Relaxed structures: KCaSb

In KCaSb, every Ca atom was replaced by Sr or Ba. Each began in the structure of KCaSb, and the atoms and the lattice relaxed within its symmetry.

KCaSb (P4/nmm), relaxed in HSE06 (VASP):
{"group": "P4/nmm", "origin": 2, "cell": {"a": 5.335, "c": 8.297}, "sites": [["Ca", "2a", 0.25, 0.75, 0], ["K", "2c", 0.25, 0.25, 0.6322], ["Sb", "2c", 0.25, 0.25, 0.2043]]}

KCaSb (P4/nmm), relaxed in PBEsol (VASP):
{"group": "P4/nmm", "origin": 2, "cell": {"a": 5.274, "c": 8.195}, "sites": [["Ca", "2a", 0.25, 0.75, 0], ["K", "2c", 0.25, 0.25, 0.6336], ["Sb", "2c", 0.25, 0.25, 0.2055]]}

KCaSb (P4/nmm), relaxed in rVV10 (Quantum ESPRESSO):
{"group": "P4/nmm", "origin": 2, "cell": {"a": 5.291, "c": 8.265}, "sites": [["Ca", "2a", 0.25, 0.75, 0], ["K", "2c", 0.25, 0.25, 0.6322], ["Sb", "2c", 0.25, 0.25, 0.208]]}

KCaSb (P4/nmm), relaxed in AM05 (SIESTA):
{"group": "P4/nmm", "origin": 2, "cell": {"a": 5.283, "c": 8.258}, "sites": [["Ca", "2a", 0.25, 0.75, 0], ["K", "2c", 0.25, 0.25, 0.6356], ["Sb", "2c", 0.25, 0.25, 0.2057]]}

KSrSb (P4/nmm), unstable to distortion according to a learned potential, relaxed in rVV10 (Quantum ESPRESSO):
{"group": "P4/nmm", "origin": 2, "cell": {"a": 5.57, "c": 8.416}, "sites": [["K", "2c", 0.25, 0.25, 0.6241], ["Sb", "2c", 0.25, 0.25, 0.2135], ["Sr", "2a", 0.25, 0.75, 0]]}

KBaSb (P4/nmm), unstable to distortion according to a learned potential, relaxed in PBEsol (VASP):
{"group": "P4/nmm", "origin": 2, "cell": {"a": 5.74, "c": 8.585}, "sites": [["Ba", "2a", 0.25, 0.75, 0], ["K", "2c", 0.25, 0.25, 0.6151], ["Sb", "2c", 0.25, 0.25, 0.218]]}

KBaSb (P4/nmm), unstable to distortion according to a learned potential, relaxed in r2SCAN (VASP):
{"group": "P4/nmm", "origin": 2, "cell": {"a": 5.876, "c": 8.61}, "sites": [["Ba", "2a", 0.25, 0.75, 0], ["K", "2c", 0.25, 0.25, 0.6136], ["Sb", "2c", 0.25, 0.25, 0.2145]]}

KBaSb (P4/nmm), unstable to distortion according to a learned potential, relaxed in rVV10 (Quantum ESPRESSO):
{"group": "P4/nmm", "origin": 2, "cell": {"a": 5.802, "c": 8.654}, "sites": [["Ba", "2a", 0.25, 0.75, 0], ["K", "2c", 0.25, 0.25, 0.6156], ["Sb", "2c", 0.25, 0.25, 0.2209]]}

KBaSb (P4/nmm), unstable to distortion according to a learned potential, relaxed in AM05 (SIESTA):
{"group": "P4/nmm", "origin": 2, "cell": {"a": 5.809, "c": 8.525}, "sites": [["Ba", "2a", 0.25, 0.75, 0], ["K", "2c", 0.25, 0.25, 0.6156], ["Sb", "2c", 0.25, 0.25, 0.2147]]}

KSrSb (P4/nmm), held on the lattice of KCaSb, relaxed in HSE06 (VASP):
{"group": "P4/nmm", "origin": 2, "cell": {"a": 5.335, "c": 8.298}, "sites": [["K", "2c", 0.25, 0.25, 0.6282], ["Sb", "2c", 0.25, 0.25, 0.2226], ["Sr", "2a", 0.25, 0.75, 0]]}

KSrSb (P4/nmm), held on the lattice of KCaSb, relaxed in PBEsol (VASP):
{"group": "P4/nmm", "origin": 2, "cell": {"a": 5.274, "c": 8.195}, "sites": [["K", "2c", 0.25, 0.25, 0.6302], ["Sb", "2c", 0.25, 0.25, 0.2251], ["Sr", "2a", 0.25, 0.75, 0]]}

KSrSb (P4/nmm), held on the lattice of KCaSb, relaxed in r2SCAN (VASP):
{"group": "P4/nmm", "origin": 2, "cell": {"a": 5.334, "c": 8.275}, "sites": [["K", "2c", 0.25, 0.25, 0.6292], ["Sb", "2c", 0.25, 0.25, 0.2234], ["Sr", "2a", 0.25, 0.75, 0]]}

KSrSb (P4/nmm), held on the lattice of KCaSb, relaxed in rVV10 (Quantum ESPRESSO):
{"group": "P4/nmm", "origin": 2, "cell": {"a": 5.29, "c": 8.266}, "sites": [["K", "2c", 0.25, 0.25, 0.6305], ["Sb", "2c", 0.25, 0.25, 0.228], ["Sr", "2a", 0.25, 0.75, 0]]}

KSrSb (P4/nmm), held on the lattice of KCaSb, relaxed in AM05 (SIESTA):
{"group": "P4/nmm", "origin": 2, "cell": {"a": 5.283, "c": 8.26}, "sites": [["K", "2c", 0.25, 0.25, 0.6302], ["Sb", "2c", 0.25, 0.25, 0.2247], ["Sr", "2a", 0.25, 0.75, 0]]}
